Relaxed crystal structures

Ba15Cu8PdW8O48 (Pmm2), relaxed in r2SCAN+U:
{"group": "Pmm2", "cell": {"a": 11.106, "b": 11.135, "c": 8.822}, "sites": [["Pd", "1a", 0, 0, 0.0432], ["Ba", "1a", 0, 0, 0.7082], ["Ba", "1b", 0, 0.5, 0.2551], ["Ba", "1b", 0, 0.5, 0.7431], ["Ba", "1c", 0.5, 0, 0.2647], ["Ba", "1c", 0.5, 0, 0.7353], ["Ba", "1d", 0.5, 0.5, 0.2479], ["Ba", "1d", 0.5, 0.5, 0.7509], ["Ba", "4i", 0.2448, 0.2474, 0.2531], ["Ba", "4i", 0.247, 0.2509, 0.7457], ["Cu", "2g", 0, 0.2575, 0.0033], ["Cu", "2h", 0.5, 0.2535, -0.0009], ["Cu", "2e", 0.2474, 0, 0.4879], ["Cu", "2f", 0.2492, 0.5, 0.4991], ["W", "2e", 0.2618, 0, 0.0041], ["W", "2f", 0.2502, 0.5, 0.0002], ["W", "2g", 0, 0.2488, 0.495], ["W", "2h", 0.5, 0.2522, 0.4988], ["O", "4i", 0.1281, 0.1271, 0.0156], ["O", "4i", 0.128, 0.3778, 0.9988], ["O", "4i", 0.3747, 0.1239, 0.995], ["O", "4i", 0.3734, 0.377, 0], ["O", "4i", 0.1252, 0.1307, 0.5012], ["O", "4i", 0.3769, 0.1266, 0.4997], ["O", "4i", 0.1237, 0.3739, 0.502], ["O", "4i", 0.3773, 0.373, 0.4995], ["O", "2g", 0, 0.2599, 0.2835], ["O", "2g", 0, 0.2506, 0.7162], ["O", "2h", 0.5, 0.2488, 0.2823], ["O", "2h", 0.5, 0.2489, 0.7159], ["O", "2e", 0.2619, 0, 0.217], ["O", "2e", 0.2422, 0, 0.7905], ["O", "2f", 0.2508, 0.5, 0.2167], ["O", "2f", 0.2519, 0.5, 0.7829]]}

Ba15AgCu8W8O48 (Pmm2), relaxed in r2SCAN+U:
{"group": "Pmm2", "cell": {"a": 11.118, "b": 11.107, "c": 8.761}, "sites": [["Ag", "1a", 0, 0, 0.1332], ["Ba", "1a", 0, 0, 0.7432], ["Ba", "1b", 0, 0.5, 0.2578], ["Ba", "1b", 0, 0.5, 0.7417], ["Ba", "1c", 0.5, 0, 0.2612], ["Ba", "1c", 0.5, 0, 0.7381], ["Ba", "1d", 0.5, 0.5, 0.2477], ["Ba", "1d", 0.5, 0.5, 0.7518], ["Ba", "4i", 0.2451, 0.248, 0.2529], ["Ba", "4i", 0.2484, 0.252, 0.7457], ["Cu", "2g", 0, 0.2533, -0.0006], ["Cu", "2h", 0.5, 0.253, 0.0006], ["Cu", "2e", 0.2477, 0, 0.4944], ["Cu", "2f", 0.2484, 0.5, 0.4982], ["W", "2e", 0.2594, 0, 0.0023], ["W", "2f", 0.2491, 0.5, 0.0009], ["W", "2g", 0, 0.2443, 0.4982], ["W", "2h", 0.5, 0.2519, 0.4986], ["O", "4i", 0.1274, 0.1243, 0.0059], ["O", "4i", 0.1275, 0.3771, 1.0006], ["O", "4i", 0.3744, 0.1237, 0.998], ["O", "4i", 0.3729, 0.3771, 0.0003], ["O", "4i", 0.1248, 0.1283, 0.5077], ["O", "4i", 0.377, 0.1267, 0.499], ["O", "4i", 0.1231, 0.3723, 0.5], ["O", "4i", 0.3773, 0.3731, 0.4995], ["O", "2g", 0, 0.2505, 0.2833], ["O", "2g", 0, 0.2515, 0.72], ["O", "2h", 0.5, 0.2491, 0.2807], ["O", "2h", 0.5, 0.249, 0.7172], ["O", "2e", 0.2551, 0, 0.2178], ["O", "2e", 0.2472, 0, 0.7863], ["O", "2f", 0.2506, 0.5, 0.2189], ["O", "2f", 0.2508, 0.5, 0.7823]]}

Ba15Cu8CdW8O48 (P-4m2), relaxed in r2SCAN+U:
{"group": "P-4m2", "cell": {"a": 11.059, "c": 8.791}, "sites": [["Ba", "1a", 0, 0, 0], ["Ba", "1b", 0.5, 0.5, 0], ["Ba", "1c", 0.5, 0.5, 0.5], ["Ba", "2g", 0, 0.5, 0.0033], ["Ba", "2g", 0, 0.5, 0.5011], ["Ba", "4h", 0.2505, 0.2505, 0], ["Ba", "4i", 0.2467, 0.2467, 0.5], ["Cu", "4j", 0.2498, 0, 0.2479], ["Cu", "4k", 0.2485, 0.5, 0.2587], ["Cd", "1d", 0, 0, 0.5], ["W", "4j", 0.244, 0, 0.7498], ["W", "4k", 0.2502, 0.5, 0.7487], ["O", "4j", 0.2152, 0, 0.5311], ["O", "4j", 0.2576, 0, 0.9653], ["O", "4k", 0.2467, 0.5, 0.967], ["O", "4k", 0.2519, 0.5, 0.5314], ["O", "8l", 0.1209, 0.3707, 0.267], ["O", "8l", 0.1256, 0.1265, 0.233], ["O", "8l", 0.1264, 0.3769, 0.7453], ["O", "8l", 0.3731, 0.3765, 0.7514]]}

Ba15BiCu8W8O48 (Pm), relaxed in r2SCAN+U:
{"group": "Pm", "cell": {"a": 8.718, "b": 11.157, "c": 11.168, "beta": 90.33}, "sites": [["Ba", "1a", 0, 0, 0], ["Ba", "1a", 0.0129, 0, 0.5002], ["Ba", "1a", 0.4899, 0, 0.5005], ["Ba", "1a", 0.504, 0, 0.0002], ["Ba", "1b", 0.0045, 0.5, 0.5058], ["Ba", "1b", 0.0065, 0.5, 0.9974], ["Ba", "1b", 0.4982, 0.5, 0.0026], ["Ba", "2c", 0.0013, 0.2478, 0.2501], ["Ba", "2c", 0.0067, 0.2518, 0.7546], ["Ba", "2c", 0.4972, 0.2545, 0.7507], ["Ba", "2c", 0.5014, 0.2488, 0.2491], ["Bi", "1b", 0.5664, 0.5, 0.4663], ["Cu", "1a", 0.7493, 0, 0.7556], ["Cu", "1a", 0.7501, 0, 0.2493], ["Cu", "1b", 0.75, 0.5, 0.7509], ["Cu", "1b", 0.763, 0.5, 0.243], ["Cu", "2c", 0.2538, 0.2516, 0.0022], ["Cu", "2c", 0.256, 0.2521, 0.5017], ["W", "1a", 0.2517, 0, 0.2488], ["W", "1a", 0.2524, 0, 0.752], ["W", "1b", 0.2452, 0.5, 0.2586], ["W", "1b", 0.2538, 0.5, 0.7487], ["W", "2c", 0.7495, 0.2423, 0.5067], ["W", "2c", 0.752, 0.2507, 0.9998], ["O", "1a", 0.0318, 0, 0.2511], ["O", "1a", 0.0327, 0, 0.7468], ["O", "1a", 0.4709, 0, 0.251], ["O", "1a", 0.4714, 0, 0.7496], ["O", "1b", 0.0296, 0.5, 0.2482], ["O", "1b", 0.0312, 0.5, 0.7535], ["O", "1b", 0.47, 0.5, 0.7572], ["O", "1b", 0.475, 0.5, 0.2793], ["O", "2c", 0.2388, 0.3765, 0.3757], ["O", "2c", 0.246, 0.3761, 0.6325], ["O", "2c", 0.2515, 0.1221, 0.8722], ["O", "2c", 0.2506, 0.1227, 0.128], ["O", "2c", 0.2506, 0.3776, 0.8759], ["O", "2c", 0.252, 0.1221, 0.3727], ["O", "2c", 0.2525, 0.1227, 0.6269], ["O", "2c", 0.2639, 0.3801, 0.1348], ["O", "2c", 0.5304, 0.2558, 0.4977], ["O", "2c", 0.5324, 0.2498, 0.9998], ["O", "2c", 0.7377, 0.3818, 0.381], ["O", "2c", 0.7474, 0.1263, 0.6245], ["O", "2c", 0.7483, 0.1301, 0.3787], ["O", "2c", 0.7493, 0.3728, 0.6217], ["O", "2c", 0.7519, 0.1281, 0.1227], ["O", "2c", 0.7521, 0.3721, 0.1224], ["O", "2c", 0.7521, 0.3721, 0.8779], ["O", "2c", 0.7533, 0.1282, 0.8789], ["O", "2c", 0.9645, 0.2531, 0.4972], ["O", "2c", 0.9724, 0.2505, 0.0024]]}

Ba15PbCu8W8O48 (Pm), relaxed in r2SCAN+U:
{"group": "Pm", "cell": {"a": 8.735, "b": 11.107, "c": 11.108, "beta": 90.08}, "sites": [["Ba", "1a", 0, 0, 0], ["Ba", "1a", 0.0045, 0, 0.5002], ["Ba", "1a", 0.4969, 0, 0.5002], ["Ba", "1a", 0.5017, 0, 0], ["Ba", "1b", 0.0016, 0.5, 0.5013], ["Ba", "1b", 0.005, 0.5, 0.9994], ["Ba", "1b", 0.4975, 0.5, 0.0009], ["Ba", "2c", 0.0012, 0.2501, 0.2498], ["Ba", "2c", 0.0027, 0.251, 0.7514], ["Ba", "2c", 0.4992, 0.2526, 0.7492], ["Ba", "2c", 0.5001, 0.2509, 0.2506], ["Pb", "1b", 0.5348, 0.5, 0.4896], ["Cu", "1a", 0.7494, 0, 0.7513], ["Cu", "1a", 0.7497, 0, 0.2496], ["Cu", "1b", 0.7504, 0.5, 0.7507], ["Cu", "1b", 0.7529, 0.5, 0.2488], ["Cu", "2c", 0.2522, 0.251, 0.0005], ["Cu", "2c", 0.2539, 0.2511, 0.5005], ["W", "1a", 0.251, 0, 0.2496], ["W", "1a", 0.2512, 0, 0.7508], ["W", "1b", 0.2501, 0.5, 0.2545], ["W", "1b", 0.2521, 0.5, 0.7471], ["W", "2c", 0.7498, 0.248, 0.5013], ["W", "2c", 0.7505, 0.2505, 0], ["O", "1a", 0.0317, 0, 0.2508], ["O", "1a", 0.032, 0, 0.7489], ["O", "1a", 0.4698, 0, 0.2502], ["O", "1a", 0.47, 0, 0.7501], ["O", "1b", 0.031, 0.5, 0.2489], ["O", "1b", 0.0313, 0.5, 0.752], ["O", "1b", 0.4697, 0.5, 0.7498], ["O", "1b", 0.4709, 0.5, 0.2605], ["O", "2c", 0.2443, 0.3761, 0.3736], ["O", "2c", 0.2458, 0.3759, 0.6288], ["O", "2c", 0.2505, 0.1228, 0.873], ["O", "2c", 0.2503, 0.123, 0.1272], ["O", "2c", 0.2519, 0.3773, 0.8736], ["O", "2c", 0.2513, 0.1228, 0.3731], ["O", "2c", 0.2515, 0.1229, 0.6269], ["O", "2c", 0.2553, 0.3779, 0.1292], ["O", "2c", 0.53, 0.2523, 0.4997], ["O", "2c", 0.5317, 0.2496, 0.0001], ["O", "2c", 0.7464, 0.3755, 0.3789], ["O", "2c", 0.7484, 0.127, 0.6232], ["O", "2c", 0.7489, 0.1277, 0.3773], ["O", "2c", 0.7496, 0.3735, 0.6229], ["O", "2c", 0.7508, 0.1271, 0.1231], ["O", "2c", 0.7503, 0.3727, 0.1233], ["O", "2c", 0.7504, 0.3728, 0.8774], ["O", "2c", 0.7512, 0.1272, 0.8773], ["O", "2c", 0.9672, 0.2503, 0.4996], ["O", "2c", 0.9698, 0.2502, 0.0008]]}

Ba15BiCu8W8O48 (P1), relaxed in r2SCAN+U:
{"group": "P1", "cell": {"a": 9.835, "b": 9.822, "c": 11.784, "alpha": 86.77, "beta": 102.1, "gamma": 78.79}, "sites": [["Bi", "1a", 0.907, 0.1686, 0.7756], ["Ba", "1a", 0.3714, 0.4427, 0.843], ["Ba", "1a", 0.8784, 0.6926, 0.9684], ["Ba", "1a", 0.3772, 0.9375, 0.0952], ["Ba", "1a", 0.8753, 0.1892, 0.2211], ["Ba", "1a", 0.3764, 0.4373, 0.3442], ["Ba", "1a", 0.8747, 0.6865, 0.4658], ["Ba", "1a", 0.3726, 0.9351, 0.5888], ["Ba", "1a", 0.1262, 0.8108, 0.2836], ["Ba", "1a", 0.6244, 0.0648, 0.404], ["Ba", "1a", 0.1182, 0.3126, 0.5295], ["Ba", "1a", 0.627, 0.5572, 0.6523], ["Ba", "1a", 0.1264, 0.8115, 0.7803], ["Ba", "1a", 0.628, 0.0624, 0.9088], ["Ba", "1a", 0.1282, 0.315, 0.0346], ["Ba", "1a", 0.6275, 0.5632, 0.1627], ["Cu", "1a", 0.0087, 0.9973, 0.013], ["Cu", "1a", 0.5031, 0.2511, 0.1282], ["Cu", "1a", 0.0015, 0.5003, 0.2512], ["Cu", "1a", 0.4989, 0.7483, 0.3732], ["Cu", "1a", -0.0015, 0.0008, 0.5004], ["Cu", "1a", 0.504, 0.2511, 0.6226], ["Cu", "1a", -0.001, 0.5022, 0.7497], ["Cu", "1a", 0.5007, 0.7559, 0.8751], ["W", "1a", 0.2525, 0.6245, 0.0635], ["W", "1a", 0.75, 0.8751, 0.1874], ["W", "1a", 0.2496, 0.1248, 0.3127], ["W", "1a", 0.751, 0.3721, 0.4391], ["W", "1a", 0.2508, 0.6239, 0.5633], ["W", "1a", 0.7465, 0.8802, 0.6803], ["W", "1a", 0.2559, 0.1288, 0.807], ["W", "1a", 0.7435, 0.3847, 0.9347], ["O", "1a", 0.1291, 0.8079, 0.0335], ["O", "1a", 0.6275, 0.0588, 0.1554], ["O", "1a", 0.1265, 0.307, 0.2809], ["O", "1a", 0.6269, 0.5598, 0.4044], ["O", "1a", 0.1292, 0.8078, 0.5334], ["O", "1a", 0.6198, 0.0583, 0.6479], ["O", "1a", 0.1271, 0.3095, 0.7819], ["O", "1a", 0.6265, 0.5597, 0.9025], ["O", "1a", 0.8768, 0.1863, 0.9559], ["O", "1a", 0.3742, 0.441, 0.0927], ["O", "1a", 0.8722, 0.6915, 0.217], ["O", "1a", 0.3721, 0.9403, 0.3433], ["O", "1a", 0.8706, 0.1921, 0.4618], ["O", "1a", 0.3747, 0.4407, 0.5954], ["O", "1a", 0.8761, 0.701, 0.7252], ["O", "1a", 0.3667, 0.9452, 0.842], ["O", "1a", 0.8716, 0.9362, 0.0948], ["O", "1a", 0.3718, 0.185, 0.2212], ["O", "1a", 0.8722, 0.4368, 0.3436], ["O", "1a", 0.3724, 0.6853, 0.4708], ["O", "1a", 0.8676, 0.9338, 0.587], ["O", "1a", 0.373, 0.1879, 0.7188], ["O", "1a", 0.8727, 0.4357, 0.8439], ["O", "1a", 0.3724, 0.6856, 0.9715], ["O", "1a", 0.1116, 0.0689, 0.8968], ["O", "1a", 0.6301, 0.3122, 0.0251], ["O", "1a", 0.1288, 0.5627, 0.155], ["O", "1a", 0.6272, 0.815, 0.2787], ["O", "1a", 0.1273, 0.0625, 0.4047], ["O", "1a", 0.6228, 0.3163, 0.5229], ["O", "1a", 0.129, 0.5638, 0.6558], ["O", "1a", 0.6379, 0.8239, 0.7855], ["O", "1a", 0.1394, 0.0679, 0.1748], ["O", "1a", 0.6396, 0.3217, 0.2968], ["O", "1a", 0.1411, 0.568, 0.4269], ["O", "1a", 0.6391, 0.8153, 0.5521], ["O", "1a", 0.1335, 0.0724, 0.6776], ["O", "1a", 0.6479, 0.3129, 0.7991], ["O", "1a", 0.1408, 0.5696, 0.9266], ["O", "1a", 0.6405, 0.819, 0.0502], ["O", "1a", 0.8628, 0.9597, 0.8138], ["O", "1a", 0.3529, 0.1784, 0.9495], ["O", "1a", 0.8619, 0.4242, 0.0709], ["O", "1a", 0.361, 0.6803, 0.2005], ["O", "1a", 0.86, 0.9304, 0.323], ["O", "1a", 0.3574, 0.18, 0.4493], ["O", "1a", 0.8581, 0.4349, 0.5707], ["O", "1a", 0.3622, 0.6803, 0.6995]]}

Ba11BiCu6W6O36 (P1), relaxed in r2SCAN+U:
{"group": "P1", "cell": {"a": 9.85, "b": 9.824, "c": 9.888, "alpha": 116.64, "beta": 106.73, "gamma": 78.77}, "sites": [["Bi", "1a", 0.913, 0.0171, 0.698], ["Ba", "1a", 0.3726, 0.3417, 0.7929], ["Ba", "1a", 0.876, 0.6707, 0.9569], ["Ba", "1a", 0.3772, 0.9995, 0.1256], ["Ba", "1a", 0.8751, 0.3321, 0.2896], ["Ba", "1a", 0.3747, 0.6612, 0.4552], ["Ba", "1a", 0.1189, 0.9991, 0.3754], ["Ba", "1a", 0.6277, 0.3281, 0.5394], ["Ba", "1a", 0.13, 0.6648, 0.7092], ["Ba", "1a", 0.6317, 1.0006, 0.8802], ["Ba", "1a", 0.1269, 0.3379, 0.0466], ["Ba", "1a", 0.6242, 0.6698, 0.2068], ["Cu", "1a", 0.0062, 0.0046, 0.0155], ["Cu", "1a", 0.5008, 0.3315, 0.1667], ["Cu", "1a", 1.0001, 0.6688, 0.3352], ["Cu", "1a", 0.5044, -0.0004, 0.497], ["Cu", "1a", -0.0006, 0.3355, 0.6663], ["Cu", "1a", 0.5076, 0.6808, 0.8414], ["W", "1a", 0.2504, 0.6678, 0.0875], ["W", "1a", 0.75, -0.0012, 0.2529], ["W", "1a", 0.2513, 0.3312, 0.4171], ["W", "1a", 0.7494, 0.667, 0.5719], ["W", "1a", 0.2568, 0.0022, 0.7441], ["W", "1a", 0.7436, 0.3379, 0.9116], ["O", "1a", 0.1261, 0.8303, 0.047], ["O", "1a", 0.6254, 0.1638, 0.2056], ["O", "1a", 0.1301, 0.4952, 0.3784], ["O", "1a", 0.6221, 0.8241, 0.5286], ["O", "1a", 0.1246, 0.1678, 0.7107], ["O", "1a", 0.6279, 0.4912, 0.8709], ["O", "1a", 0.8761, 0.1539, 0.9401], ["O", "1a", 0.3737, 0.502, 0.128], ["O", "1a", 0.8689, 0.8334, 0.2812], ["O", "1a", 0.3748, 0.1677, 0.458], ["O", "1a", 0.8794, 0.5136, 0.6276], ["O", "1a", 0.361, 0.8414, 0.7861], ["O", "1a", 0.8706, 1, 0.1251], ["O", "1a", 0.3724, 0.3302, 0.2929], ["O", "1a", 0.869, 0.6566, 0.4438], ["O", "1a", 0.3704, -0.0001, 0.6229], ["O", "1a", 0.8711, 0.3296, 0.7897], ["O", "1a", 0.3679, 0.6662, 0.9679], ["O", "1a", 0.1128, 0.0042, 0.867], ["O", "1a", 0.6297, 0.3291, 0.0357], ["O", "1a", 0.1278, 0.6674, 0.2131], ["O", "1a", 0.6221, 0.9995, 0.3645], ["O", "1a", 0.1304, 0.3319, 0.5406], ["O", "1a", 0.6469, 0.6823, 0.712], ["O", "1a", 0.1399, 0.1841, 0.2337], ["O", "1a", 0.6399, 0.5167, 0.4004], ["O", "1a", 0.1254, 0.8636, 0.5738], ["O", "1a", 0.6432, 0.179, 0.7323], ["O", "1a", 0.1376, 0.5205, 0.9063], ["O", "1a", 0.6382, 0.855, 0.064], ["O", "1a", 0.8693, 0.8325, 0.7472], ["O", "1a", 0.3535, 0.1474, 0.9323], ["O", "1a", 0.8625, 0.4692, 0.0936], ["O", "1a", 0.3583, 0.8142, 0.2711], ["O", "1a", 0.8575, 0.1494, 0.4275], ["O", "1a", 0.3626, 0.4764, 0.5968]]}

Ba11BiCu6W6O36 (P1), relaxed in HSE06:
{"group": "P1", "cell": {"a": 9.838, "b": 9.804, "c": 9.88, "alpha": 116.33, "beta": 106.52, "gamma": 78.57}, "sites": [["Bi", "1a", 0.9175, 0.0192, 0.7012], ["Ba", "1a", 0.373, 0.3439, 0.7937], ["Ba", "1a", 0.877, 0.6706, 0.9572], ["Ba", "1a", 0.3773, 1.0003, 0.1264], ["Ba", "1a", 0.8747, 0.3324, 0.2896], ["Ba", "1a", 0.3746, 0.6592, 0.4539], ["Ba", "1a", 0.1182, 0.9985, 0.3752], ["Ba", "1a", 0.6275, 0.3261, 0.5389], ["Ba", "1a", 0.1315, 0.6653, 0.7096], ["Ba", "1a", 0.6347, 0.0021, 0.8812], ["Ba", "1a", 0.1277, 0.3378, 0.0472], ["Ba", "1a", 0.6243, 0.6699, 0.2076], ["Cu", "1a", 0.006, 0.004, 0.0152], ["Cu", "1a", 0.5006, 0.331, 0.1665], ["Cu", "1a", -0.0006, 0.6675, 0.3341], ["Cu", "1a", 0.5044, -0.0016, 0.4956], ["Cu", "1a", 0.0003, 0.3366, 0.6674], ["Cu", "1a", 0.5139, 0.6893, 0.8487], ["W", "1a", 0.2504, 0.6681, 0.0884], ["W", "1a", 0.7496, -0.0018, 0.2518], ["W", "1a", 0.251, 0.3304, 0.4169], ["W", "1a", 0.7507, 0.6673, 0.5721], ["W", "1a", 0.2585, 0.0023, 0.7438], ["W", "1a", 0.7433, 0.3389, 0.9115], ["O", "1a", 0.1258, 0.8308, 0.0489], ["O", "1a", 0.6248, 0.1628, 0.2046], ["O", "1a", 0.1298, 0.4948, 0.3787], ["O", "1a", 0.6226, 0.8226, 0.5272], ["O", "1a", 0.124, 0.1682, 0.7117], ["O", "1a", 0.6279, 0.4917, 0.8719], ["O", "1a", 0.8763, 0.153, 0.9392], ["O", "1a", 0.3736, 0.5023, 0.1293], ["O", "1a", 0.8685, 0.8329, 0.2802], ["O", "1a", 0.3746, 0.1668, 0.4566], ["O", "1a", 0.8819, 0.5138, 0.6276], ["O", "1a", 0.36, 0.8417, 0.7854], ["O", "1a", 0.8699, -0.0009, 0.1238], ["O", "1a", 0.3712, 0.3289, 0.2917], ["O", "1a", 0.8682, 0.6544, 0.4408], ["O", "1a", 0.3706, -0.0001, 0.6223], ["O", "1a", 0.8701, 0.3306, 0.7893], ["O", "1a", 0.3665, 0.666, 0.9694], ["O", "1a", 0.1136, 0.0047, 0.8687], ["O", "1a", 0.6309, 0.33, 0.0369], ["O", "1a", 0.128, 0.6674, 0.2148], ["O", "1a", 0.6222, 0.999, 0.3636], ["O", "1a", 0.1314, 0.3314, 0.5414], ["O", "1a", 0.6528, 0.6859, 0.7154], ["O", "1a", 0.1398, 0.185, 0.2357], ["O", "1a", 0.6414, 0.5173, 0.4048], ["O", "1a", 0.1262, 0.8664, 0.5766], ["O", "1a", 0.643, 0.1821, 0.7353], ["O", "1a", 0.1382, 0.522, 0.9097], ["O", "1a", 0.6385, 0.8559, 0.0651], ["O", "1a", 0.8719, 0.8317, 0.7432], ["O", "1a", 0.3532, 0.1464, 0.93], ["O", "1a", 0.8625, 0.4673, 0.0917], ["O", "1a", 0.3572, 0.8127, 0.2705], ["O", "1a", 0.8558, 0.1474, 0.4237], ["O", "1a", 0.3617, 0.4735, 0.5934]]}
